Relaxed surfaces of SrSiO3 (P-1)

Miller indices refer to the conventional cell with roughly a = 6.9 Å, b = 7.0 Å, c = 9.7 Å, alpha = 69.6°, beta = 83.5°, gamma = 75.6°. A slab's termination, or an adsorbate's site, needn't be the most stable one. Unless it was free, the lattice is the bulk crystal's, which may come from another functional.

A (001) slab (36 O, 12 Si and 12 Sr atoms), relaxed in r2SCAN:
60
Lattice="6.9439 0 0 1.7428 6.7353 0 0 0 31.7643" pbc="T T F"
O 7.797 3.711 7.82
O 5.877 6.167 7.789
O 2.141 1.301 7.908
Sr 5.322 3.765 8.219
Sr 8.205 6.016 8.354
Si 2.925 0.031 8.633
Si 1.12 2.378 8.647
O 6.63 1.665 8.917
O 3.612 5.564 8.911
O 3.464 0.661 10.083
O 1.864 2.714 10.107
O 5.633 4.028 10.6
O 7.798 5.687 10.832
Si 2.559 1.589 11.145
Sr 5.96 1.517 11.339
Sr 3.269 4.899 11.315
Si 6.656 4.818 11.542
O 1.425 0.705 11.855
O 3.585 2.382 12.084
O 7.306 3.69 12.603
O 5.744 5.762 12.595
O 5.655 0.854 13.71
O 2.571 4.732 13.707
Si 1.15 4.041 14.03
Si 6.337 6.417 13.998
Sr 1.047 0.343 14.396
Sr 4.01 2.782 14.505
O 7.086 5.144 14.772
O 1.374 2.738 14.93
O 3.459 0.261 14.973
O 0.312 0.154 16.835
O 5.171 2.631 16.791
O 3.286 4.483 16.992
Sr 4.619 0.11 17.259
Sr 7.582 2.549 17.368
Si 2.278 5.586 17.734
Si 4.035 3.21 17.766
O 2.974 2.038 18.054
O 7.802 4.896 18.057
O 4.629 3.866 19.169
O 3.066 5.937 19.161
O 5.045 0.51 19.68
O 7.204 2.187 19.909
Si 3.716 4.81 20.222
Sr 2.669 1.375 20.425
Sr 7.104 4.729 20.449
Si 6.071 1.303 20.619
O 2.574 3.94 20.933
O 4.739 5.599 21.164
O 6.765 0.178 21.657
O 5.166 2.231 21.681
O 1.999 1.227 22.847
O 6.761 4.063 22.854
Si 0.566 0.514 23.117
Si 5.705 2.861 23.132
Sr 2.167 3.611 23.411
Sr 5.05 5.862 23.546
O 6.488 1.591 23.856
O 2.576 5.917 23.944
O 4.495 3.46 23.975
